Relaxed structures: amorphous Ge24S76

A learned potential made each cell by melting and quenching, and set its density. DFT then relaxed only the atoms.

A cell of the glass (Ge19S60), relaxed in r2SCAN-D3:
79
Lattice="13.4776 0 0 0 13.4776 0 0 0 13.4776" pbc="T T T"
Ge 3.385 8.544 0.191
S 11.813 3.03 0.278
S 6.341 12.534 0.384
S 8.278 2.109 0.656
S 4.381 2.308 0.654
Ge 2.196 2.654 0.732
S 1.2 0.675 0.963
S 11.197 13.266 1.013
S 3.437 6.527 1.123
Ge 12.658 1.398 1.547
S 3.835 10.311 1.511
S 5.485 6.39 1.577
S 11.405 9.215 1.698
S 11.512 7.18 1.802
Ge 9.296 6.405 2.356
S 8.421 1.33 2.538
S 1.871 3.961 2.515
Ge 6.921 13.104 2.496
Ge 4.703 2.289 2.878
S 6.378 3.739 3.34
S 3.675 9.598 3.433
S 5.501 5.597 3.469
S 5.081 0.214 3.616
S 12.49 2.199 3.616
S 7.892 11.424 3.609
S 8.7 8.196 3.727
S 12.657 11.903 3.659
S 2.732 2.696 3.887
S 9.97 4.957 4.127
S 5.56 9.071 4.051
S 0.813 11.267 4.735
Ge 12.207 0.334 4.763
S 6.451 10.732 4.894
S 10.25 8.468 5.062
S 10.071 0.297 5.422
Ge 10.047 6.385 5.752
S 10.116 11.904 6.285
S 0.077 10.383 6.43
S 0.071 0.562 6.532
S 8.181 6.14 7.017
S 11.865 6.003 7.162
Ge 13.043 12.204 7.679
S 10.857 12.162 8.197
S 7.942 0.322 8.271
S 5.729 3.848 8.263
S 9.732 2.973 8.456
S 5.927 0.137 8.669
S 5.008 7.256 8.712
S 9.493 8.97 8.849
Ge 8.942 6.838 8.928
S 11.176 5.854 9.08
S 2.892 9.921 9.172
S 2.205 5.078 9.346
S 12.978 9.033 9.309
Ge 5.537 2.097 9.622
S 0.606 12.55 9.629
S 11.147 3.875 9.668
Ge 5.847 5.488 9.79
Ge 8.743 1.602 9.947
Ge 3.601 8.086 10.233
Ge 0.992 10.443 10.209
S 3.522 1.776 10.466
Ge 11.071 9.176 10.456
S 1.838 6.686 10.58
S 7.88 5.986 10.654
Ge 3.085 3.883 11.013
S 10.448 0.863 11.159
S 7.086 2.266 11.225
S 4.899 4.978 11.732
S 10.9 10.987 11.687
S 10.831 7.616 12.029
S 4.823 8.751 11.983
S 1.058 10.576 12.445
S 1.429 3.824 12.481
S 1.232 8.592 12.964
S 8.005 11.794 12.971
Ge 10.294 9.441 13.25
Ge 10.279 1.452 13.314
S 8.049 9.708 13.378

A cell of the glass (Ge19S60), relaxed in r2SCAN-D3:
79
Lattice="13.4776 0 0 0 13.4776 0 0 0 13.4776" pbc="T T T"
S 4.905 4.042 0.118
Ge 0.966 4.916 0.057
S 12.412 5.86 0.324
S 1.637 12.291 0.406
S 12.87 7.659 1.189
S 7.48 8.905 1.271
S 5.574 9.56 1.379
S 1.543 3.637 1.786
S 8.519 5.63 1.836
Ge 3.698 4.082 2.003
S 6.983 6.928 2.007
Ge 0.289 12.435 2.207
S 12.845 1.006 2.306
S 12.111 10.92 2.257
S 4.647 2.374 3.06
Ge 12.084 7.529 3.324
S 3.691 5.852 3.375
S 5.019 9.778 3.382
S 8.816 11.666 3.425
S 9.434 0.138 3.463
S 10.012 8.342 3.563
Ge 9.578 6.165 3.76
S 11.685 5.403 3.877
S 5.573 11.618 4.077
S 1.281 11.867 4.122
S 12.796 1.324 4.322
S 5.502 5.619 4.339
Ge 12.889 10.677 4.344
S 13.413 8.557 4.798
Ge 5.158 3.487 4.931
S 7.442 11.375 4.925
Ge 11.037 0.115 5.052
S 6.972 2.39 5.614
S 8.323 5.997 5.599
S 11.502 11.548 5.88
S 10.475 3.172 6.129
S 3.308 3.577 6.192
Ge 8.38 3.924 6.416
S 10.466 1.262 6.926
S 2.98 8.542 6.946
S 1.726 10.15 7.14
S 3.52 13.377 7.067
Ge 3.538 2.012 7.717
S 11.717 8.87 8.252
S 5.767 7.21 8.412
S 7.995 4.224 8.62
Ge 4.348 8.937 8.698
S 5.554 10.809 8.657
Ge 0.289 9.611 8.82
S 1.675 2.348 8.912
S 5.38 2.382 8.957
S 9.227 5.858 8.961
Ge 4.49 12.748 8.998
S 6.313 0.54 9.095
S 10.14 12.052 9.48
Ge 7.636 7.262 9.675
S 8.324 9.378 9.707
Ge 10.489 9.866 9.837
S 0.207 11.605 9.76
S 1.33 8.081 10.083
S 3.684 4.884 10.344
S 3.019 9.163 10.512
Ge 2.529 3.024 10.835
S 3.132 13.103 10.831
S 9.201 1.408 11.253
Ge 10.089 12.843 11.571
S 7.241 6.415 11.723
S 3.756 1.308 11.804
S 0.575 3.584 11.802
S 11.39 9.478 11.84
Ge 12.925 11.098 11.787
S 5.515 7.409 12.208
Ge 4.079 5.7 12.36
S 7.043 12.938 12.549
S 12.112 13.03 12.518
S 7.785 1.336 12.784
S 8.719 11.817 13.031
S 1.101 10.453 13.164
S 2.33 6.669 13.325

A cell of the glass (Ge19S61), relaxed in r2SCAN-D3:
80
Lattice="13.5352 0 0 0 13.5352 0 0 0 13.5352" pbc="T T T"
S 6.59 10.188 0.105
S 1.553 10.997 0.307
S 7.805 0.183 0.519
S 8.023 9.042 1.036
S 11.854 10.719 0.963
S 4.42 1.541 1.5
S 10.518 1.875 1.55
S 7.232 3.809 1.475
S 10.851 5.674 1.478
Ge 8.329 1.9 1.866
Ge 0.195 11.344 2.069
S 0.121 3.429 2.287
Ge 11.421 3.731 2.422
S 13.53 0.009 2.491
Ge 5.809 2.72 2.819
S 5.44 10.603 3.042
Ge 7.062 9.049 3.059
S 7.358 1.497 3.868
S 4.441 4.097 3.926
S 6.355 7.077 3.869
S 0.951 10.261 3.896
S 1.309 0.211 4.043
S 0.529 4.56 3.977
S 11 4.107 4.598
S 8.512 9.484 4.678
S 5.015 10.541 5.063
S 12.886 3.6 5.327
S 3.574 3.026 5.453
S 11.496 10.351 5.459
Ge 7.607 7.681 5.607
Ge 0.016 11.216 5.737
S 0.207 13.463 5.751
S 5.954 12.099 6.027
S 9.146 6.275 6.4
S 1.708 6.297 6.798
S 3.722 5.938 7.023
S 4.164 3.94 7.209
S 10.503 10.551 7.249
S 9.21 12.182 7.223
S 6.456 7.932 7.519
S 7.292 11.457 7.456
S 1.056 10.318 7.563
Ge 8.079 6.651 8.317
S 6.1 1.29 8.396
S 12.577 7.579 8.407
S 12.174 13.011 8.744
Ge 0.924 6.464 8.896
S 13.146 1.264 9.107
S 10.881 4.645 9.107
S 4.396 0.399 9.165
S 7.2 4.811 9.222
Ge 0.186 11.439 9.291
S 0.843 4.33 9.5
Ge 11.134 6.719 9.838
S 9.241 7.871 9.788
S 4.556 10.366 9.849
S 9.317 1.867 10.054
Ge 9.057 4.061 10.204
Ge 7.225 1.241 10.322
S 2.171 7.645 10.344
S 1.841 12.456 10.389
Ge 5.245 12.371 10.579
S 5.851 9.016 10.715
S 7.436 12.604 10.755
S 12.841 10.058 10.855
Ge 0.556 0.627 11.042
S 3.138 6.163 11.378
Ge 0.764 3.981 11.71
S 6.015 2.381 11.81
S 1.954 2.096 11.916
S 12.005 6.908 11.884
S 8.956 4.802 12.293
S 12.542 13.396 12.435
S 12.315 3.334 12.515
S 5.315 8.863 12.688
Ge 13.151 11.261 12.736
S 4.472 12.684 12.669
Ge 11.066 5.149 12.86
S 1.863 5.546 12.872
Ge 5.763 0.82 13.405

A cell of the glass (Ge19S60), relaxed in r2SCAN-D3:
79
Lattice="13.4776 0 0 0 13.4776 0 0 0 13.4776" pbc="T T T"
S 4.487 6.652 0.246
S 1.448 4.465 0.648
S 11.534 0.908 0.882
S 1.803 0.156 1.049
S 9.017 4.215 1.058
Ge 13.171 12.887 1.099
Ge 2.599 6.238 1.355
S 11.619 6.076 1.521
S 8.23 2.501 1.648
S 1.489 8.107 1.926
S 8.828 12.533 2.046
S 10.839 4.364 2.238
S 4.846 0.586 2.421
Ge 10.776 13.396 2.736
S 6.247 10.443 2.972
S 12.479 11.956 3.014
Ge 2.688 0.474 3.084
S 0.113 2.517 3.419
S 3.339 5.707 3.403
S 7.273 3.092 3.473
S 6.402 6.894 3.827
S 8.384 7.473 3.828
Ge 7.897 11.658 3.873
Ge 2.216 7.531 3.976
Ge 6.092 1.32 4.125
S 2.045 2.389 4.091
S 2.369 12.076 4.259
S 10.367 1.205 4.497
Ge 5.605 8.895 4.474
S 12.709 8.685 4.985
S 9.586 10.66 4.959
S 3.472 8.941 5.148
Ge 12.368 1.911 5.214
S 0.46 7.059 5.318
S 7.231 13.242 5.283
S 4.026 12.304 5.5
Ge 8.608 8.788 5.655
S 4.869 2.09 5.849
S 5.062 4.144 5.777
S 12.046 3.82 6.336
S 13.443 0.392 6.42
S 6.588 9.232 6.442
S 12.878 10.026 6.525
S 8.191 4.545 6.612
S 9.877 7.889 7.244
S 6.289 4.765 7.303
S 8.758 2.71 7.433
S 3.416 11.924 7.399
S 2.857 2.312 8.033
Ge 11.163 9.568 7.956
Ge 10.795 3.295 8.11
Ge 13.393 1.202 8.492
S 10.085 11.441 8.566
Ge 2.986 0.2 8.821
S 1.148 3.011 8.946
S 11.359 1.509 9.313
S 10.953 5.18 9.355
S 6.797 10.889 9.434
S 0.992 13.106 9.631
S 11.825 8.981 10.014
S 3.132 10.148 10.048
S 5.62 7.37 10.335
S 4.513 0.128 10.447
S 0.764 6.702 10.472
Ge 10.722 10.823 10.623
Ge 4.944 11.427 10.577
S 2.571 5.776 10.705
S 10.533 4.483 11.237
S 7.299 7.76 11.447
Ge 7.348 10.005 11.391
S 12.026 12.475 11.418
Ge 3.841 7.358 11.708
S 2.698 9.306 11.853
S 12.261 3.719 12.063
S 0.091 7.295 12.327
S 9.276 10.604 12.296
S 5.688 10.884 12.607
S 13.297 11.545 12.74
Ge 13.035 5.382 13.356

A cell of the glass (Ge19S60), relaxed in r2SCAN-D3:
79
Lattice="13.4776 0 0 0 13.4776 0 0 0 13.4776" pbc="T T T"
S 0.304 4.34 0.139
Ge 7.903 12.665 0.058
S 11.438 7.277 0.317
S 0.205 13.324 0.346
Ge 0.074 6.546 0.369
S 9.028 10.922 0.918
S 8.69 0.905 1.247
Ge 7.119 2.474 1.425
S 3.86 4.6 1.397
Ge 2.47 8.451 1.687
S 1.651 10.526 1.718
S 8.168 4.325 2.12
S 0.84 7.069 2.386
S 0.278 13.42 2.397
S 5.59 1.589 2.785
S 4.381 8.172 2.788
S 6.23 11.123 2.761
Ge 4.071 3.18 3.106
Ge 8.422 10.783 3.083
S 2.156 0.256 3.17
S 11.111 5.45 3.549
S 10.322 1.688 3.764
Ge 9.591 3.796 3.759
S 2.189 2.201 3.875
S 9.116 8.847 3.973
S 5.328 11.231 4.59
S 4.638 4.617 4.747
Ge 4.293 9.22 4.745
S 9.292 12.107 4.66
S 2.778 5.593 4.811
S 12.497 5.306 5.086
S 11.344 1.785 5.552
S 2.255 9.402 5.637
S 8.514 4.041 5.709
Ge 9.652 10.164 5.727
S 5.215 7.918 6.324
S 6.114 1.732 6.561
S 11.7 9.714 6.557
S 4.523 0.478 6.758
S 2.251 5.799 6.772
S 11.607 5.828 6.847
Ge 9.955 2.901 6.936
S 7.817 0.583 6.972
Ge 3.112 7.881 7.051
S 8.098 9.9 7.383
S 11.456 4.127 8.031
S 8.725 8.217 8.339
S 8.813 1.645 8.413
S 11.451 10.646 8.425
S 12.969 11.988 8.752
Ge 4.32 0.219 8.975
S 0.823 8.703 9.118
S 2.887 8.476 9.2
S 2.109 0.482 9.295
S 5.181 11.723 9.638
S 2.966 3.776 9.899
S 11.743 7.004 10.091
S 5.634 1.502 10.202
S 13.34 5.664 10.25
S 9.279 8.927 10.294
Ge 0.483 10.619 10.297
Ge 1.934 2.047 10.867
S 13.168 2.035 10.959
Ge 6.252 13.015 11.101
S 8.455 12.783 11.366
S 3.595 4.938 11.473
S 2.259 11.204 11.535
S 8.605 7.49 11.569
Ge 12.686 4.072 11.695
Ge 10.586 6.449 11.902
S 10.483 4.215 11.954
S 12.525 10.436 12.018
S 1.274 7.791 12.389
S 2.924 1.65 12.832
S 6.446 3.04 12.865
Ge 4.238 3.442 13.019
S 3.148 7.698 13.2
Ge 0.793 11.205 13.23
S 5.694 12.636 13.241

A cell of the glass (Ge19S60), relaxed in r2SCAN-D3:
79
Lattice="13.4776 0 0 0 13.4776 0 0 0 13.4776" pbc="T T T"
S 5.949 1.32 0.058
S 5.348 11.602 0.443
Ge 11.081 5.768 0.629
S 12.491 7.529 0.7
S 6.51 8.535 1.184
Ge 8.21 10.011 1.54
S 1.563 5.91 1.984
S 7.728 12.187 2.094
S 9.644 3.345 2.353
S 0.011 7.255 2.451
S 10.83 4.872 2.703
S 9.485 12.986 2.738
S 3.449 0.535 2.833
S 9.671 9.262 3.088
S 13.239 13.41 3.136
S 1.531 4.462 3.415
S 12.548 11.578 3.741
S 6.967 7.227 4.188
S 3.319 7.463 4.187
Ge 1.746 13.454 4.173
S 5.283 10.266 4.27
Ge 4.063 1.456 4.788
S 5.126 3.437 4.821
S 9.347 13.036 4.799
Ge 8.645 8.508 4.929
Ge 2.538 5.586 5.125
Ge 5.186 8.202 5.131
S 1.985 11.472 5.141
Ge 11.283 12.121 5.509
S 9.384 5.379 5.615
S 2.033 1.624 5.683
Ge 4.149 11.556 5.697
S 10.259 7.226 5.873
S 5.337 13.453 5.878
S 4.031 4.35 6.295
S 13.039 4.674 6.461
S 0.833 6.204 6.539
S 7.784 9.864 6.528
S 11.341 10.187 6.674
S 12.315 0.167 6.798
S 7.694 5.501 6.763
S 5.291 7.882 7.394
Ge 9.476 10.543 7.831
S 3.409 7.61 7.921
S 4.228 10.833 7.856
S 8.955 12.701 7.955
S 2.629 9.687 8.129
S 0.171 3.419 8.172
S 8.59 2.539 8.294
Ge 10.906 0.153 8.529
Ge 8.373 4.736 8.723
S 1.713 4.174 8.998
S 10.387 2.172 9.286
S 1.545 12.656 9.466
S 10.233 5.504 9.62
S 6.651 5.619 9.866
S 9.869 9.7 9.871
S 13.317 11.605 9.866
S 11.88 12.957 10.439
S 4.862 2.71 10.518
S 4.806 12.665 10.533
S 6.622 9.398 11.076
Ge 6.374 4.073 11.408
Ge 2.762 12.563 11.377
Ge 8.488 10.514 11.475
S 8.159 12.742 11.552
Ge 9.763 4.775 11.696
S 8.323 3.081 11.842
S 3.372 9.183 12.201
Ge 6.087 12.937 12.33
Ge 4.115 2.112 12.532
S 2.272 0.893 12.643
S 11.689 4.192 12.62
S 2.285 10.804 12.769
Ge 5.492 9.617 12.981
S 9.195 6.413 13.083
S 9.671 9.988 13.288
S 5.58 4.843 13.393
S 3.657 4.08 13.473
